Relaxed structures from a DFT study of Al at the coincidence interface of Cu(111) with Ta-terminated trigonal Ta2N(0001)

They can include metastable forms and reference structures, such as a clean host or a free molecule. Learned potentials proposed many of the starting structures, and made any amorphous part.

A periodic cell (AlCu90N18Ta36), relaxed in r2SCAN with the first 31 atoms held:
145
Lattice="8.849 2.1896 0 -6.3207 6.5687 0 0 0 24.4581" pbc="T T T"
N 0.414 4.614 19.546
N 3.371 5.349 19.546
N 1.256 7.543 19.546
N -0.437 1.718 19.59
N 2.528 2.434 19.555
N 5.494 3.158 19.59
N -2.545 3.871 19.59
N -4.647 6.081 19.555
N -1.689 6.802 19.555
Ta 1.271 1.219 20.847
Ta 4.208 1.929 20.847
Ta -2.966 5.6 20.847
Ta 7.206 2.64 20.903
Ta -0.844 3.46 20.903
Ta 2.095 4.14 20.853
Ta 4.999 4.837 20.903
Ta 0.005 6.324 20.853
Ta 2.941 7.042 20.853
Cu 0.53 4.938 23.033
Cu 3.032 5.288 23.033
Cu -3.376 7.295 23.031
Cu 1.479 7.28 23.033
Cu 0.284 0.52 23.115
Cu 1.645 2.766 23.072
Cu 4.096 3.133 23.115
Cu -1.868 5.094 23.115
Cu -4.493 5.151 23.072
Cu -0.961 7.4 23.072
Cu -0.794 2.678 23.284
Cu 6.504 2.988 23.284
Cu 5.651 5.271 23.284
Cu 2.955 2.19 0.717
Cu 1.732 4.373 0.682
Cu 0.376 6.534 0.682
Cu -4.644 6.59 0.716
Cu -2.126 6.566 0.715
Cu 2.926 6.629 0.681
Cu 0.461 2.15 0.807
Cu 5.405 2.179 0.804
Cu 7.936 2.185 0.759
Cu -0.809 4.336 0.758
Cu -3.361 4.449 0.802
Cu 4.226 4.445 0.757
Cu 6.734 4.385 0.879
Cu -0.839 1.466 2.842
Cu 1.692 1.469 2.822
Cu 4.194 1.456 2.82
Cu 5.455 3.648 2.84
Cu -2.121 3.674 2.839
Cu 0.427 3.669 2.813
Cu 2.942 3.66 2.794
Cu -0.854 5.846 2.794
Cu 1.676 5.849 2.774
Cu -3.388 5.864 2.82
Cu 4.189 5.859 2.811
Cu 0.411 8.021 2.813
Cu 2.938 8.041 2.794
Cu 0.406 0.738 4.87
Cu 2.936 0.741 4.868
Cu -0.863 2.943 4.873
Cu 1.666 2.943 4.871
Cu 4.199 2.933 4.87
Cu 6.743 2.93 4.873
Cu -4.656 5.109 4.868
Cu -2.117 5.12 4.869
Cu 0.412 5.129 4.891
Cu 2.928 5.119 4.889
Cu 5.458 5.108 4.872
Cu -0.843 7.309 4.869
Cu 1.679 7.303 4.889
Cu 0.378 2.217 6.904
Cu 2.941 2.222 6.89
Cu 5.49 2.216 6.904
Cu -3.385 4.358 6.902
Cu 6.727 4.389 6.941
Cu -4.671 6.575 6.888
Cu -2.107 6.563 6.888
Cu 7.979 2.2 6.963
Cu -0.852 4.378 6.961
Cu 1.671 4.393 6.992
Cu 4.205 4.401 6.962
Cu 0.408 6.578 6.992
Cu 2.933 6.579 6.992
Cu 1.646 1.527 8.856
Cu 4.26 1.458 8.854
Cu -3.427 5.801 8.855
Cu -0.871 1.503 9.023
Cu -2.146 3.631 9.021
Cu 3.027 3.683 9.034
Cu 5.498 3.652 9.021
Cu -0.884 5.755 9.034
Cu 2.865 8.106 9.037
Cu 0.445 3.631 9.084
Cu 1.671 5.848 9.097
Cu 4.203 5.897 9.084
Cu 0.361 8.017 9.086
Al 2.936 0.741 10.666
Cu 0.508 1.158 11.119
Cu 4.513 2.633 11.115
Cu -2.534 4.996 11.115
Cu 6.906 2.934 11.17
Cu 2.078 3.021 11.155
Cu -0.951 3.079 11.169
Cu 0.49 4.975 11.204
Cu 5.382 4.961 11.168
Cu 3.02 5.264 11.203
Cu -4.929 5.428 11.155
Cu -0.982 6.911 11.155
Cu 1.507 7.308 11.205
Ta 2.935 0.736 13.254
Ta 5.917 1.488 13.371
Ta 0.794 2.942 13.367
Ta 3.751 3.685 13.356
Ta 6.728 4.385 13.384
Ta -1.239 5.123 13.356
Ta 1.673 5.844 13.396
Ta 4.626 6.536 13.367
Ta 2.503 8.725 13.36
N 2.514 2.425 14.634
N -4.634 6.091 14.635
N -1.708 6.827 14.635
N -0.43 1.693 14.655
N 5.451 3.175 14.655
N -2.528 3.91 14.655
N 0.413 4.628 14.687
N 3.358 5.361 14.686
N 1.252 7.544 14.687
Ta 1.256 1.22 15.919
Ta 4.199 1.952 15.919
Ta 7.15 2.686 15.939
Ta -0.856 3.411 15.938
Ta 2.097 4.138 15.943
Ta 5.049 4.873 15.938
Ta -2.959 5.608 15.919
Ta -0.013 6.333 15.943
Ta 2.942 7.064 15.944
Ta 5.891 1.461 18.287
Ta 8.844 2.192 18.289
Ta 0.834 2.91 18.286
Ta 3.792 3.641 18.289
Ta 6.736 4.374 18.312
Ta -1.276 5.1 18.289
Ta 1.678 5.834 18.286
Ta 4.635 6.563 18.287
Ta -3.377 7.293 18.281

A slab (AlCu90N18Ta36), relaxed in r2SCAN with the first 31 atoms held:
145
Lattice="8.849 2.1896 0 -6.3207 6.5687 0 0 0 35.14" pbc="T T F"
N -0.431 1.711 12.709
N 2.533 2.427 12.674
N 5.499 3.151 12.709
N -2.539 3.864 12.709
N 0.419 4.607 12.664
N 3.376 5.342 12.664
N -4.642 6.074 12.674
N -1.684 6.795 12.674
N 1.262 7.536 12.664
Ta 1.276 1.212 13.966
Ta 4.213 1.922 13.966
Ta 7.211 2.633 14.022
Ta -0.839 3.453 14.022
Ta 2.1 4.133 13.972
Ta 5.005 4.83 14.022
Ta -2.961 5.592 13.966
Ta 0.01 6.317 13.972
Ta 2.946 7.035 13.972
Cu 0.289 0.513 16.234
Cu 1.651 2.758 16.191
Cu 4.101 3.126 16.234
Cu 0.535 4.931 16.152
Cu -4.488 5.143 16.191
Cu -1.862 5.087 16.234
Cu 3.038 5.28 16.152
Cu -3.371 7.288 16.15
Cu 1.484 7.273 16.152
Cu -0.956 7.393 16.191
Cu -0.789 2.671 16.403
Cu 6.509 2.981 16.403
Cu 5.657 5.264 16.403
Ta 0.84 2.911 6.502
Ta 3.793 3.641 6.502
Ta 6.741 4.371 6.498
Ta -1.265 5.099 6.503
Ta 1.684 5.83 6.508
Ta 4.635 6.559 6.503
Ta -3.372 7.29 6.502
Ta -0.422 8.021 6.503
Ta 2.526 8.751 6.502
N -0.425 1.693 7.778
N 2.528 2.422 7.778
N 5.479 3.155 7.779
N -2.528 3.88 7.779
N 0.419 4.61 7.78
N 3.374 5.341 7.78
N -4.636 6.072 7.778
N -1.686 6.802 7.778
N 1.263 7.535 7.779
Ta 1.264 1.206 9.038
Ta 4.214 1.936 9.039
Ta 7.162 2.666 9.043
Ta -0.843 3.394 9.043
Ta 2.108 4.125 9.041
Ta 5.057 4.856 9.043
Ta -2.95 5.585 9.039
Ta -0.001 6.314 9.041
Ta 2.949 7.046 9.041
Ta 0.839 2.905 11.396
Ta 3.797 3.634 11.397
Ta 6.742 4.367 11.417
Ta -1.27 5.096 11.397
Ta 1.685 5.827 11.387
Ta 4.64 6.555 11.396
Ta -3.371 7.287 11.388
Ta -0.422 8.022 11.396
Ta 2.53 8.752 11.396
Cu 2.96 2.171 18.295
Cu 7.942 2.168 18.339
Cu -0.802 4.318 18.339
Cu 1.74 4.352 18.253
Cu 4.236 4.429 18.338
Cu 0.379 6.518 18.254
Cu -4.635 6.57 18.296
Cu -2.12 6.551 18.296
Cu 2.935 6.613 18.255
Cu 0.466 2.126 18.388
Cu 5.409 2.167 18.387
Cu -3.349 4.432 18.39
Cu 6.742 4.368 18.467
Cu 1.684 5.823 20.329
Cu -0.831 1.436 20.438
Cu 1.703 1.439 20.41
Cu 4.198 1.433 20.41
Cu 0.439 3.635 20.39
Cu 2.952 3.632 20.369
Cu 5.462 3.63 20.437
Cu -2.105 3.651 20.439
Cu -3.376 5.843 20.412
Cu -0.848 5.821 20.371
Cu 4.203 5.841 20.39
Cu 0.411 7.997 20.389
Cu 2.948 8.018 20.371
Cu 0.419 5.09 22.437
Cu 2.939 5.087 22.435
Cu 1.684 7.269 22.433
Cu 0.426 0.701 22.468
Cu -0.84 2.9 22.473
Cu 1.685 2.899 22.458
Cu 4.2 2.896 22.469
Cu 6.739 2.891 22.47
Cu -4.641 5.088 22.46
Cu -2.11 5.096 22.474
Cu 5.469 5.091 22.472
Cu -3.375 7.277 22.485
Cu -0.849 7.274 22.457
Cu 0.419 2.165 24.526
Cu 2.941 2.171 24.536
Cu 5.467 2.167 24.522
Cu 8.003 2.16 24.514
Cu -3.378 4.359 24.532
Cu -0.846 4.359 24.523
Cu 1.677 4.359 24.516
Cu 4.2 4.362 24.52
Cu 6.736 4.358 24.523
Cu -4.639 6.545 24.538
Cu -2.111 6.548 24.538
Cu 0.414 6.544 24.511
Cu 2.941 6.545 24.515
Cu -0.857 1.428 26.574
Cu 1.674 1.434 26.592
Cu 4.204 1.435 26.588
Cu -2.115 3.624 26.582
Cu 0.411 3.62 26.58
Cu 2.94 3.626 26.583
Cu 5.468 3.624 26.575
Cu -3.379 5.813 26.593
Cu -0.848 5.814 26.584
Cu 1.672 5.816 26.575
Cu 4.201 5.812 26.585
Cu 0.411 8.007 26.572
Cu 2.94 8.001 26.581
Cu 0.412 0.702 28.637
Cu -0.854 2.895 28.635
Cu 1.674 2.893 28.622
Cu 4.196 2.891 28.636
Cu -4.644 5.08 28.624
Cu -2.116 5.083 28.625
Cu 0.412 5.08 28.618
Cu 2.935 5.082 28.619
Cu 5.463 5.085 28.636
Cu -3.384 7.269 28.629
Cu -0.854 7.267 28.633
Cu 1.679 7.267 28.631
Al 6.728 2.892 28.764

A slab (AlCu91N18Ta36), relaxed in r2SCAN with the first 31 atoms held:
146
Lattice="8.849 2.1896 0 -6.3207 6.5687 0 0 0 35.14" pbc="T T F"
N -0.431 1.711 12.709
N 2.533 2.427 12.674
N 5.499 3.151 12.709
N -2.539 3.864 12.709
N 0.419 4.607 12.664
N 3.376 5.342 12.664
N -4.642 6.074 12.674
N -1.684 6.795 12.674
N 1.262 7.536 12.664
Ta 1.276 1.212 13.966
Ta 4.213 1.922 13.966
Ta 7.211 2.633 14.022
Ta -0.839 3.453 14.022
Ta 2.1 4.133 13.972
Ta 5.005 4.83 14.022
Ta -2.961 5.592 13.966
Ta 0.01 6.317 13.972
Ta 2.946 7.035 13.972
Cu 0.289 0.513 16.234
Cu 1.651 2.758 16.191
Cu 4.101 3.126 16.234
Cu 0.535 4.931 16.152
Cu -4.488 5.143 16.191
Cu -1.862 5.087 16.234
Cu 3.038 5.28 16.152
Cu -3.371 7.288 16.15
Cu 1.484 7.273 16.152
Cu -0.956 7.393 16.191
Cu -0.789 2.671 16.403
Cu 6.509 2.981 16.403
Cu 5.657 5.264 16.403
Al 7.168 2.663 4.425
Ta -2.115 2.205 6.47
Ta 0.84 2.912 6.492
Ta 3.792 3.642 6.491
Ta -1.269 5.1 6.501
Ta 1.684 5.831 6.496
Ta -6.3 6.555 6.474
Ta 4.637 6.562 6.502
Ta -3.372 7.288 6.501
Ta -0.44 8.005 6.474
N -0.423 1.696 7.769
N 2.525 2.432 7.778
N 5.476 3.156 7.77
N -2.532 3.896 7.787
N 0.427 4.609 7.779
N 3.367 5.336 7.779
N -4.621 6.069 7.787
N -1.698 6.792 7.787
N 1.263 7.533 7.769
Ta 1.265 1.209 9.047
Ta 4.212 1.938 9.047
Ta 7.162 2.667 9.024
Ta 0 6.313 9.05
Ta 2.948 7.045 9.05
Ta -0.841 3.397 9.051
Ta 2.108 4.127 9.053
Ta 5.055 4.857 9.051
Ta -2.951 5.586 9.065
Ta 0.838 2.904 11.402
Ta 3.798 3.634 11.403
Ta 6.743 4.365 11.415
Ta -1.268 5.095 11.407
Ta 1.685 5.829 11.394
Ta 4.639 6.554 11.406
Ta -3.371 7.289 11.398
Ta -0.421 8.024 11.394
Ta 2.529 8.754 11.395
Cu 2.962 2.173 18.297
Cu 7.943 2.17 18.34
Cu -0.8 4.32 18.34
Cu 1.741 4.354 18.256
Cu 4.237 4.43 18.339
Cu 0.381 6.52 18.256
Cu -4.634 6.572 18.298
Cu -2.118 6.553 18.297
Cu 2.936 6.614 18.256
Cu 0.467 2.128 18.389
Cu 5.411 2.168 18.389
Cu -3.347 4.434 18.39
Cu 6.743 4.37 18.468
Cu 1.686 5.827 20.332
Cu -0.83 1.439 20.441
Cu 1.703 1.442 20.413
Cu 4.2 1.436 20.412
Cu 0.439 3.638 20.392
Cu 2.953 3.635 20.372
Cu 5.464 3.633 20.44
Cu -2.104 3.654 20.44
Cu -3.375 5.846 20.413
Cu -0.846 5.825 20.373
Cu 4.205 5.843 20.392
Cu 0.413 8.001 20.392
Cu 2.95 8.021 20.373
Cu 0.421 5.098 22.44
Cu 2.942 5.092 22.439
Cu 1.686 7.277 22.439
Cu 0.426 0.707 22.473
Cu -0.84 2.906 22.477
Cu 1.685 2.904 22.461
Cu 4.203 2.9 22.474
Cu 6.741 2.897 22.477
Cu -4.638 5.093 22.461
Cu -2.108 5.102 22.474
Cu 5.472 5.095 22.477
Cu -3.373 7.283 22.485
Cu -0.846 7.281 22.462
Cu 0.418 2.173 24.532
Cu 2.942 2.177 24.537
Cu 5.471 2.176 24.533
Cu 8.003 2.169 24.526
Cu -3.374 4.366 24.532
Cu -0.844 4.369 24.525
Cu 1.68 4.366 24.516
Cu 4.204 4.367 24.526
Cu 6.738 4.364 24.534
Cu -4.638 6.551 24.538
Cu -2.109 6.557 24.537
Cu 0.419 6.555 24.516
Cu 2.945 6.552 24.516
Cu -0.85 1.437 26.586
Cu 1.678 1.438 26.592
Cu 4.207 1.44 26.592
Cu -2.111 3.63 26.586
Cu 0.415 3.629 26.583
Cu 2.94 3.63 26.586
Cu 5.468 3.631 26.586
Cu -3.376 5.818 26.593
Cu -0.847 5.82 26.585
Cu 1.679 5.819 26.579
Cu 4.206 5.819 26.584
Cu 0.415 8.008 26.584
Cu 2.943 8.005 26.586
Cu 0.414 0.706 28.631
Cu -0.849 2.897 28.628
Cu 1.678 2.897 28.63
Cu 4.206 2.899 28.631
Cu 6.735 2.898 28.627
Cu -4.642 5.086 28.63
Cu -2.111 5.087 28.63
Cu 0.416 5.087 28.626
Cu 2.942 5.087 28.627
Cu 5.471 5.088 28.628
Cu -3.378 7.276 28.635
Cu -0.848 7.277 28.629
Cu 1.679 7.276 28.627

A slab (AlCu90N18Ta36), relaxed in r2SCAN with the first 31 atoms held:
145
Lattice="8.849 2.1896 0 -6.3207 6.5687 0 0 0 35.14" pbc="T T F"
N -0.431 1.711 12.709
N 2.533 2.427 12.674
N 5.499 3.151 12.709
N -2.539 3.864 12.709
N 0.419 4.607 12.664
N 3.376 5.342 12.664
N -4.642 6.074 12.674
N -1.684 6.795 12.674
N 1.262 7.536 12.664
Ta 1.276 1.212 13.966
Ta 4.213 1.922 13.966
Ta 7.211 2.633 14.022
Ta -0.839 3.453 14.022
Ta 2.1 4.133 13.972
Ta 5.005 4.83 14.022
Ta -2.961 5.592 13.966
Ta 0.01 6.317 13.972
Ta 2.946 7.035 13.972
Cu 0.289 0.513 16.234
Cu 1.651 2.758 16.191
Cu 4.101 3.126 16.234
Cu 0.535 4.931 16.152
Cu -4.488 5.143 16.191
Cu -1.862 5.087 16.234
Cu 3.038 5.28 16.152
Cu -3.371 7.288 16.15
Cu 1.484 7.273 16.152
Cu -0.956 7.393 16.191
Cu -0.789 2.671 16.403
Cu 6.509 2.981 16.403
Cu 5.657 5.264 16.403
Ta 0.84 2.911 6.502
Ta 3.793 3.641 6.502
Ta 6.741 4.37 6.498
Ta -1.266 5.099 6.502
Ta 1.684 5.83 6.507
Ta 4.635 6.559 6.503
Ta -3.372 7.29 6.501
Ta -0.422 8.021 6.502
Ta 2.526 8.751 6.502
N -0.425 1.693 7.778
N 2.528 2.422 7.777
N 5.479 3.155 7.779
N -2.528 3.88 7.779
N 0.419 4.61 7.779
N 3.373 5.341 7.779
N -4.636 6.072 7.777
N -1.687 6.802 7.778
N 1.262 7.535 7.779
Ta 1.264 1.206 9.038
Ta 4.214 1.936 9.039
Ta 7.162 2.666 9.043
Ta -0.843 3.395 9.042
Ta 2.108 4.125 9.041
Ta 5.057 4.856 9.043
Ta -2.951 5.585 9.039
Ta -0.001 6.314 9.041
Ta 2.949 7.046 9.041
Ta 0.838 2.905 11.396
Ta 3.796 3.634 11.397
Ta 6.742 4.368 11.417
Ta -1.27 5.096 11.397
Ta 1.685 5.827 11.387
Ta 4.64 6.555 11.396
Ta -3.371 7.287 11.388
Ta -0.422 8.022 11.396
Ta 2.53 8.752 11.396
Cu 2.961 2.172 18.295
Cu 7.942 2.168 18.339
Cu -0.802 4.319 18.338
Cu 1.74 4.354 18.255
Cu 4.236 4.429 18.338
Cu 0.38 6.518 18.255
Cu -4.635 6.571 18.296
Cu -2.12 6.551 18.296
Cu 2.935 6.613 18.256
Cu 0.466 2.126 18.388
Cu 5.41 2.166 18.387
Cu -3.349 4.433 18.389
Cu 6.742 4.368 18.466
Cu 1.685 5.826 20.332
Cu -0.83 1.437 20.436
Cu 1.704 1.442 20.41
Cu 4.199 1.433 20.408
Cu 0.438 3.637 20.388
Cu 2.953 3.634 20.371
Cu 5.464 3.63 20.437
Cu -2.105 3.651 20.436
Cu -3.376 5.844 20.412
Cu -0.848 5.823 20.371
Cu 4.204 5.841 20.392
Cu 0.413 7.999 20.39
Cu 2.95 8.02 20.373
Cu 0.419 5.095 22.436
Cu 2.941 5.088 22.44
Cu 1.688 7.273 22.439
Cu 0.428 0.704 22.47
Cu -0.84 2.901 22.471
Cu 1.683 2.903 22.456
Cu 4.204 2.895 22.469
Cu 6.745 2.892 22.471
Cu -4.639 5.088 22.461
Cu -2.11 5.094 22.469
Cu 5.472 5.087 22.474
Cu -3.374 7.279 22.482
Cu -0.846 7.276 22.457
Cu 0.416 2.17 24.527
Cu 2.935 2.177 24.53
Cu 5.48 2.173 24.525
Cu 8.01 2.167 24.525
Cu -3.375 4.355 24.531
Cu -0.844 4.359 24.52
Cu 1.675 4.365 24.515
Cu 4.204 4.364 24.524
Cu 6.742 4.359 24.529
Cu -4.64 6.544 24.537
Cu -2.109 6.542 24.531
Cu 0.423 6.548 24.514
Cu 2.946 6.548 24.521
Cu -0.85 1.437 26.585
Cu 1.665 1.434 26.595
Al 4.207 1.44 26.612
Cu -2.108 3.629 26.585
Cu 0.415 3.625 26.582
Cu 2.933 3.64 26.589
Cu 5.475 3.643 26.588
Cu -3.38 5.806 26.597
Cu -0.838 5.808 26.588
Cu 1.68 5.818 26.584
Cu 4.205 5.819 26.59
Cu 0.429 8.007 26.587
Cu 2.945 8.003 26.592
Cu 0.406 0.701 28.634
Cu -0.848 2.896 28.625
Cu 1.678 2.893 28.634
Cu 6.733 2.898 28.632
Cu -4.645 5.085 28.638
Cu -2.108 5.088 28.636
Cu 0.424 5.08 28.629
Cu 2.945 5.09 28.634
Cu 5.474 5.096 28.631
Cu 1.682 7.271 28.634
Cu 4.207 2.905 28.664
Cu -3.383 7.272 28.669
Cu -0.842 7.272 28.663

A slab (AlCu91N18Ta36), relaxed in r2SCAN with the first 31 atoms held:
146
Lattice="8.849 2.1896 0 -6.3207 6.5687 0 0 0 35.14" pbc="T T F"
N -0.431 1.711 12.709
N 2.533 2.427 12.674
N 5.499 3.151 12.709
N -2.539 3.864 12.709
N 0.419 4.607 12.664
N 3.376 5.342 12.664
N -4.642 6.074 12.674
N -1.684 6.795 12.674
N 1.262 7.536 12.664
Ta 1.276 1.212 13.966
Ta 4.213 1.922 13.966
Ta 7.211 2.633 14.022
Ta -0.839 3.453 14.022
Ta 2.1 4.133 13.972
Ta 5.005 4.83 14.022
Ta -2.961 5.592 13.966
Ta 0.01 6.317 13.972
Ta 2.946 7.035 13.972
Cu 0.289 0.513 16.234
Cu 1.651 2.758 16.191
Cu 4.101 3.126 16.234
Cu 0.535 4.931 16.152
Cu -4.488 5.143 16.191
Cu -1.862 5.087 16.234
Cu 3.038 5.28 16.152
Cu -3.371 7.288 16.15
Cu 1.484 7.273 16.152
Cu -0.956 7.393 16.191
Cu -0.789 2.671 16.403
Cu 6.509 2.981 16.403
Cu 5.657 5.264 16.403
Al -4.644 6.046 4.402
Ta 8.836 2.188 6.489
Ta 0.842 2.904 6.481
Ta 3.792 3.64 6.505
Ta 6.741 4.37 6.502
Ta -1.272 5.1 6.48
Ta 1.688 5.833 6.486
Ta 4.64 6.545 6.491
Ta -3.367 7.296 6.486
Ta -0.423 8.019 6.505
N -0.424 1.708 7.786
N 2.521 2.433 7.784
N 5.478 3.154 7.784
N -2.513 3.88 7.786
N 0.418 4.61 7.76
N 3.36 5.335 7.785
N -4.636 6.073 7.807
N -1.677 6.796 7.782
N 1.256 7.524 7.784
Ta 1.262 1.214 9.049
Ta 4.212 1.935 9.037
Ta 7.164 2.666 9.04
Ta 5.055 4.86 9.04
Ta -2.943 5.584 9.049
Ta -0.84 3.398 9.053
Ta 2.104 4.127 9.051
Ta -0.001 6.312 9.05
Ta 2.943 7.042 9.05
Ta 0.839 2.904 11.404
Ta 3.798 3.634 11.398
Ta 6.742 4.368 11.417
Ta -1.271 5.096 11.404
Ta 1.686 5.828 11.393
Ta 4.64 6.555 11.396
Ta -3.371 7.287 11.389
Ta -0.422 8.023 11.397
Ta 2.53 8.752 11.396
Cu 2.962 2.173 18.297
Cu 7.943 2.17 18.339
Cu -0.8 4.32 18.339
Cu 1.742 4.354 18.255
Cu 4.237 4.43 18.339
Cu 0.381 6.52 18.255
Cu -4.634 6.572 18.297
Cu -2.118 6.553 18.297
Cu 2.936 6.614 18.256
Cu 0.467 2.128 18.389
Cu 5.412 2.168 18.389
Cu -3.347 4.434 18.389
Cu 6.743 4.37 18.468
Cu 1.686 5.826 20.332
Cu -0.83 1.439 20.44
Cu 1.704 1.442 20.412
Cu 4.2 1.435 20.412
Cu 0.439 3.638 20.391
Cu 2.954 3.635 20.372
Cu 5.464 3.633 20.439
Cu -2.104 3.654 20.439
Cu -3.374 5.846 20.412
Cu -0.846 5.825 20.372
Cu 4.205 5.843 20.391
Cu 0.413 8.001 20.391
Cu 2.95 8.021 20.373
Cu 0.422 5.098 22.439
Cu 2.942 5.091 22.438
Cu 1.687 7.276 22.437
Cu 0.426 0.706 22.472
Cu -0.84 2.905 22.476
Cu 1.685 2.903 22.46
Cu 4.204 2.9 22.473
Cu 6.741 2.896 22.475
Cu -4.638 5.093 22.459
Cu -2.107 5.102 22.473
Cu 5.472 5.094 22.476
Cu -3.373 7.282 22.484
Cu -0.845 7.281 22.461
Cu 0.418 2.172 24.531
Cu 2.942 2.176 24.536
Cu 5.472 2.175 24.532
Cu 8.004 2.169 24.524
Cu -3.374 4.366 24.53
Cu -0.843 4.368 24.523
Cu 1.68 4.366 24.514
Cu 4.205 4.366 24.524
Cu 6.738 4.364 24.532
Cu -4.638 6.551 24.536
Cu -2.109 6.557 24.536
Cu 0.419 6.554 24.515
Cu 2.945 6.552 24.515
Cu -0.849 1.436 26.584
Cu 1.678 1.437 26.59
Cu 4.207 1.44 26.59
Cu -2.111 3.63 26.584
Cu 0.415 3.628 26.581
Cu 2.94 3.63 26.584
Cu 5.468 3.631 26.584
Cu -3.376 5.817 26.59
Cu -0.846 5.819 26.583
Cu 1.679 5.818 26.577
Cu 4.206 5.819 26.582
Cu 0.415 8.007 26.582
Cu 2.944 8.005 26.584
Cu 0.414 0.706 28.627
Cu -0.849 2.896 28.624
Cu 1.678 2.896 28.626
Cu 4.206 2.898 28.627
Cu 6.735 2.897 28.624
Cu -4.641 5.085 28.627
Cu -2.111 5.087 28.627
Cu 0.416 5.086 28.623
Cu 2.942 5.087 28.624
Cu 5.471 5.087 28.624
Cu -3.377 7.275 28.631
Cu -0.848 7.276 28.625
Cu 1.679 7.275 28.623
